Relaxed structures: Fm-3m Ir(100) on P63/mcm Nb5N6(10-10)

8 cells of Ir(100) on 1 of Nb5N6(10-10), with [011] along [1-210]; the film is strained by −4.1% and −4.2% in the plane and +3.0% along its normal. The learned potential PET-MAD placed the film on the substrate, for up to three pairs of terminations. DFT then relaxed up to 6 Å on each side of the interface, with the rest of the substrate held and the rest of the film rigid, and the same atoms of each slab alone.

The interface (Ir56N36Nb30), relaxed in r2SCAN+rVV10:
122
Lattice="5.1997 0 0 0 10.3869 0 0 0 40.32" pbc="T T F"
N 0.76 1.29 7.264
Nb 4.505 2.599 7.284
N 0.76 3.904 7.265
N 4.444 6.483 7.269
Nb 0.694 7.793 7.288
N 4.44 9.1 7.269
Nb 5.198 0.007 8.514
Nb 0.002 5.193 8.513
Nb 1.766 2.598 8.632
Nb 3.435 7.793 8.632
N 3.504 1.284 8.659
N 3.503 3.911 8.659
N 1.696 6.478 8.664
N 1.696 9.105 8.663
N 0.927 1.284 10.123
N 0.924 3.911 10.122
N 4.273 6.478 10.122
N 4.274 9.103 10.124
Nb 2.6 0 10.209
Nb 4.384 2.596 10.205
Nb 2.604 5.19 10.206
Nb 0.816 7.791 10.205
N 3.448 1.268 11.659
Nb 1.713 2.598 11.677
N 3.452 3.927 11.66
N 1.754 6.463 11.658
Nb 3.488 7.791 11.678
N 1.747 9.121 11.659
Nb 4.356 2.597 13.124
Nb 0.843 7.79 13.124
Nb 2.6 0 13.164
N 0.885 1.266 13.196
N 0.885 3.927 13.196
Nb 2.6 5.193 13.164
N 4.315 6.46 13.196
N 4.315 9.12 13.196
N 3.497 1.26 14.632
N 3.496 3.933 14.632
N 1.704 6.454 14.632
N 1.704 9.126 14.633
Nb 0.001 -0.001 14.735
Nb 1.773 2.597 14.693
Nb 0 5.193 14.735
Nb 3.427 7.79 14.694
N 0.883 1.27 16.158
Nb 4.324 2.597 16.159
N 0.883 3.923 16.158
N 4.317 6.463 16.158
Nb 0.876 7.79 16.159
N 4.316 9.117 16.158
Nb 1.818 2.597 17.602
Nb 3.381 7.79 17.602
Nb 0 -0.001 17.661
N 3.513 1.283 17.745
N 3.512 3.91 17.745
Nb 0 5.193 17.661
N 1.687 6.476 17.745
N 1.688 9.104 17.745
N 0.934 1.249 19.095
N 0.934 3.944 19.095
N 4.265 6.443 19.095
N 4.265 9.137 19.095
Nb 2.6 0 19.236
Nb 4.563 2.596 19.19
Nb 2.6 5.193 19.236
Nb 0.636 7.79 19.19
Ir 1.237 1.278 21.193
Ir 1.237 3.915 21.193
Ir 3.963 6.471 21.192
Ir 3.962 9.108 21.193
Ir 3.84 1.313 21.377
Ir 3.84 3.879 21.377
Ir 1.36 6.507 21.377
Ir 1.36 9.073 21.377
Ir 0 -0.001 23.242
Ir 0 5.193 23.242
Ir 2.6 -0.001 23.298
Ir 2.564 2.596 23.26
Ir 5.183 2.596 23.313
Ir 2.6 5.193 23.298
Ir 0.016 7.79 23.312
Ir 2.635 7.79 23.26
Ir 1.295 1.295 25.251
Ir 3.896 1.299 25.263
Ir 1.295 3.898 25.251
Ir 3.896 3.893 25.263
Ir 1.303 6.492 25.263
Ir 3.904 6.488 25.251
Ir 1.303 9.087 25.263
Ir 3.904 9.091 25.251
Ir 0 0 27.246
Ir 2.599 0 27.246
Ir 0 2.596 27.246
Ir 2.599 2.596 27.246
Ir 0 5.193 27.246
Ir 2.599 5.193 27.246
Ir 0 7.79 27.246
Ir 2.599 7.79 27.246
Ir 1.301 1.297 29.226
Ir 3.9 1.297 29.226
Ir 1.301 3.893 29.226
Ir 3.9 3.893 29.226
Ir 1.301 6.49 29.226
Ir 3.9 6.49 29.226
Ir 1.301 9.087 29.226
Ir 3.9 9.087 29.226
Ir 0.002 2.593 31.197
Ir 2.602 2.593 31.197
Ir 0.002 5.19 31.197
Ir 2.602 5.19 31.197
Ir 0.002 7.787 31.197
Ir 2.602 7.787 31.197
Ir 0.002 10.383 31.197
Ir 2.602 10.383 31.197
Ir 1.304 1.293 33.112
Ir 3.904 1.293 33.112
Ir 1.304 3.889 33.112
Ir 3.904 3.889 33.112
Ir 1.304 6.486 33.112
Ir 3.904 6.486 33.112
Ir 1.304 9.083 33.112
Ir 3.904 9.083 33.112

The strained slab of Fm-3m Ir(100) alone (Ir56), relaxed in r2SCAN+rVV10:
56
Lattice="5.1997 0 0 0 10.3869 0 0 0 25.6" pbc="T T F"
Ir 1.298 1.3 6.906
Ir 3.897 1.3 6.906
Ir 1.298 3.896 6.906
Ir 3.897 3.897 6.906
Ir 1.298 6.493 6.906
Ir 3.898 6.493 6.906
Ir 1.298 9.09 6.906
Ir 3.897 9.09 6.906
Ir 2.598 0.001 8.822
Ir 5.198 0.001 8.822
Ir 2.598 2.598 8.822
Ir 5.198 2.598 8.822
Ir 2.598 5.195 8.822
Ir 5.198 5.195 8.822
Ir 2.598 7.791 8.822
Ir 5.198 7.791 8.822
Ir 1.298 1.3 10.81
Ir 3.898 1.3 10.81
Ir 1.298 3.896 10.81
Ir 3.898 3.896 10.81
Ir 1.298 6.493 10.81
Ir 3.898 6.493 10.81
Ir 1.298 9.09 10.81
Ir 3.898 9.09 10.81
Ir 2.598 0.002 12.8
Ir 5.197 0.002 12.8
Ir 2.598 2.599 12.8
Ir 5.197 2.599 12.8
Ir 2.598 5.195 12.8
Ir 5.197 5.195 12.8
Ir 2.598 7.792 12.8
Ir 5.197 7.792 12.8
Ir 1.299 1.299 14.78
Ir 3.898 1.299 14.78
Ir 1.299 3.895 14.78
Ir 3.898 3.895 14.78
Ir 1.299 6.492 14.78
Ir 3.898 6.492 14.78
Ir 1.299 9.089 14.78
Ir 3.898 9.089 14.78
Ir 0.001 2.595 16.751
Ir 2.6 2.595 16.751
Ir 0.001 5.192 16.751
Ir 2.6 5.192 16.751
Ir 0.001 7.789 16.751
Ir 2.6 7.789 16.751
Ir 0.001 10.385 16.751
Ir 2.6 10.385 16.751
Ir 1.303 1.295 18.666
Ir 3.902 1.295 18.666
Ir 1.303 3.892 18.666
Ir 3.902 3.892 18.666
Ir 1.303 6.488 18.666
Ir 3.902 6.488 18.666
Ir 1.303 9.085 18.666
Ir 3.902 9.085 18.666

The interface (Ir56N36Nb30), relaxed in r2SCAN+rVV10:
122
Lattice="5.1997 0 0 0 10.3869 0 0 0 40.32" pbc="T T F"
N 4.502 6.431 6.731
N 4.503 9.153 6.727
Nb 0.693 7.79 6.778
Nb 3.441 7.79 8.104
N 3.485 1.235 8.184
Nb 1.972 2.609 8.217
N 3.488 3.962 8.18
Nb 5.034 5.254 8.212
N 1.698 6.457 8.155
N 1.698 9.125 8.15
Nb 5.025 10.322 8.218
N 0.91 1.32 9.566
N 0.906 3.88 9.581
N 4.301 6.459 9.607
N 4.3 9.117 9.61
Nb 2.533 0.032 9.662
Nb 4.396 2.6 9.664
Nb 2.537 5.161 9.661
Nb 0.871 7.792 9.697
N 3.431 1.261 11.153
Nb 1.707 2.599 11.176
N 3.436 3.934 11.153
N 1.765 6.477 11.17
Nb 3.502 7.791 11.177
N 1.758 9.108 11.172
Nb 4.356 2.597 12.617
Nb 0.843 7.79 12.617
Nb 2.6 0 12.657
N 0.885 1.266 12.688
N 0.885 3.927 12.688
Nb 2.6 5.193 12.657
N 4.315 6.46 12.688
N 4.315 9.12 12.688
N 3.485 1.266 14.126
N 3.485 3.927 14.126
N 1.715 6.46 14.126
N 1.715 9.12 14.126
Nb 0 0 14.158
Nb 1.756 2.597 14.198
Nb 0 5.193 14.158
Nb 3.443 7.79 14.198
N 0.857 1.254 15.624
Nb 4.324 2.592 15.625
N 0.845 3.949 15.631
N 4.355 6.459 15.663
Nb 0.885 7.773 15.711
N 4.372 9.113 15.66
Nb 1.8 2.627 17.037
N 3.515 1.27 17.138
N 3.546 3.911 17.148
Nb 3.385 7.778 17.15
Nb 5.168 5.158 17.208
Nb 0.056 10.372 17.173
N 1.656 9.046 17.337
N 1.626 6.513 17.377
N 0.914 1.275 18.541
N 0.936 3.967 18.544
Nb 2.708 0.064 18.553
N 4.244 6.431 18.587
N 4.237 9.147 18.596
Nb 4.414 2.603 18.655
Nb 2.481 5.507 19.049
Nb 0.536 7.849 18.954
N 3.4 3.932 19.849
N 3.383 1.27 19.94
Nb 1.803 2.631 19.929
Ir 1.86 6.654 21.141
Ir 4.468 6.686 21.399
Ir 0.633 8.975 21.649
Ir 3.264 4.261 21.815
Ir 3.213 8.984 21.79
Ir 3.278 1.289 21.877
Ir 0.637 1.381 21.886
Ir 0.644 4.139 21.875
Ir 1.931 0.042 23.728
Ir 1.949 2.702 23.732
Ir 4.544 2.7 23.739
Ir 4.537 0.025 23.761
Ir 1.929 5.314 23.8
Ir 4.534 5.305 23.841
Ir 4.543 7.844 23.758
Ir 1.931 7.855 23.814
Ir 0.643 1.373 25.725
Ir 3.241 1.378 25.726
Ir 0.64 3.974 25.75
Ir 3.241 3.977 25.747
Ir 0.636 6.582 25.77
Ir 3.23 6.579 25.759
Ir 0.64 9.167 25.751
Ir 3.242 9.168 25.758
Ir 1.939 0.084 27.728
Ir 4.538 0.084 27.728
Ir 1.939 2.68 27.728
Ir 4.538 2.68 27.728
Ir 1.939 5.277 27.728
Ir 4.538 5.277 27.728
Ir 1.939 7.874 27.728
Ir 4.538 7.874 27.728
Ir 0.64 1.38 29.708
Ir 3.239 1.38 29.708
Ir 0.64 3.977 29.708
Ir 3.239 3.977 29.708
Ir 0.64 6.574 29.708
Ir 3.239 6.574 29.708
Ir 0.64 9.171 29.708
Ir 3.239 9.171 29.708
Ir 1.941 0.08 31.679
Ir 4.541 0.08 31.679
Ir 1.941 2.677 31.679
Ir 4.541 2.677 31.679
Ir 1.941 5.274 31.679
Ir 4.541 5.274 31.679
Ir 1.941 7.87 31.679
Ir 4.541 7.87 31.679
Ir 0.644 1.377 33.594
Ir 3.244 1.377 33.594
Ir 0.644 3.973 33.594
Ir 3.244 3.973 33.594
Ir 0.644 6.57 33.594
Ir 3.244 6.57 33.594
Ir 0.644 9.167 33.594
Ir 3.244 9.167 33.594

The interface (Ir56N36Nb30), relaxed in r2SCAN+rVV10:
122
Lattice="5.1997 0 0 0 10.3869 0 0 0 40.32" pbc="T T F"
N 3.552 1.208 7.263
N 3.554 3.986 7.258
N 1.65 6.404 7.267
N 1.646 9.18 7.262
Nb 2.039 2.602 7.356
Nb 3.159 7.792 7.358
Nb 0 0.002 7.486
Nb 0.004 5.19 7.479
N 0.895 1.274 8.719
N 0.89 3.923 8.726
N 4.308 6.465 8.716
N 4.31 9.114 8.724
Nb 2.605 0.001 8.758
Nb 4.375 2.6 8.795
Nb 2.605 5.187 8.755
Nb 0.823 7.791 8.796
N 3.434 1.273 10.294
Nb 1.708 2.598 10.305
N 3.439 3.922 10.294
N 1.768 6.467 10.295
Nb 3.493 7.79 10.309
N 1.762 9.115 10.295
Nb 4.362 2.596 11.744
Nb 0.837 7.79 11.745
N 0.891 1.272 11.812
N 0.888 3.922 11.81
Nb 2.597 5.191 11.779
N 4.309 6.464 11.816
N 4.311 9.117 11.812
Nb 2.599 10.384 11.778
N 3.485 1.266 13.245
N 3.485 3.927 13.245
N 1.715 6.46 13.245
N 1.715 9.12 13.245
Nb 0 0 13.276
Nb 1.756 2.597 13.316
Nb 0 5.193 13.276
Nb 3.443 7.79 13.316
N 0.836 1.256 14.773
Nb 4.312 2.597 14.775
N 0.837 3.937 14.773
N 4.364 6.449 14.773
Nb 0.888 7.79 14.775
N 4.363 9.131 14.773
Nb 1.793 2.597 16.211
Nb 3.407 7.79 16.211
Nb 0 0 16.326
N 3.527 1.284 16.311
N 3.527 3.91 16.311
Nb 0 5.193 16.326
N 1.673 6.477 16.311
N 1.673 9.103 16.311
N 0.916 1.27 17.742
N 0.916 3.923 17.742
N 4.284 6.463 17.741
N 4.284 9.117 17.742
Nb 2.6 0 17.849
Nb 4.428 2.597 17.83
Nb 2.6 5.193 17.849
Nb 0.771 7.79 17.83
N 3.465 1.237 19.175
Nb 1.866 2.596 19.216
N 3.464 3.956 19.175
N 1.735 6.43 19.175
Nb 3.333 7.79 19.216
N 1.736 9.149 19.175
Ir 3.871 1.244 21.13
Ir 3.871 3.947 21.131
Ir 1.327 6.439 21.13
Ir 1.326 9.141 21.13
Ir 1.245 1.311 21.426
Ir 1.245 3.882 21.426
Ir 3.952 6.504 21.426
Ir 3.952 9.075 21.426
Ir 2.599 0 23.248
Ir 2.599 5.193 23.248
Ir 5.199 0 23.293
Ir 2.594 2.596 23.256
Ir 5.165 2.596 23.277
Ir 5.199 5.193 23.294
Ir 0.032 7.79 23.277
Ir 2.603 7.79 23.256
Ir 1.299 1.301 25.263
Ir 3.893 1.295 25.256
Ir 1.299 3.891 25.263
Ir 3.893 3.898 25.256
Ir 1.304 6.488 25.256
Ir 3.899 6.495 25.263
Ir 1.304 9.091 25.256
Ir 3.899 9.085 25.263
Ir 2.599 0 27.244
Ir 5.198 0 27.244
Ir 2.599 2.596 27.244
Ir 5.198 2.596 27.244
Ir 2.599 5.193 27.244
Ir 5.198 5.193 27.244
Ir 2.599 7.79 27.244
Ir 5.198 7.79 27.244
Ir 1.3 1.297 29.224
Ir 3.899 1.297 29.224
Ir 1.3 3.893 29.224
Ir 3.899 3.893 29.224
Ir 1.3 6.49 29.224
Ir 3.899 6.49 29.224
Ir 1.3 9.087 29.224
Ir 3.899 9.087 29.224
Ir 0.001 2.593 31.195
Ir 2.601 2.593 31.195
Ir 0.001 5.19 31.195
Ir 2.601 5.19 31.195
Ir 0.001 7.787 31.195
Ir 2.601 7.787 31.195
Ir 0.001 10.383 31.195
Ir 2.601 10.383 31.195
Ir 1.304 1.293 33.11
Ir 3.903 1.293 33.11
Ir 1.304 3.89 33.11
Ir 3.903 3.89 33.11
Ir 1.304 6.486 33.11
Ir 3.903 6.486 33.11
Ir 1.304 9.083 33.11
Ir 3.903 9.083 33.11
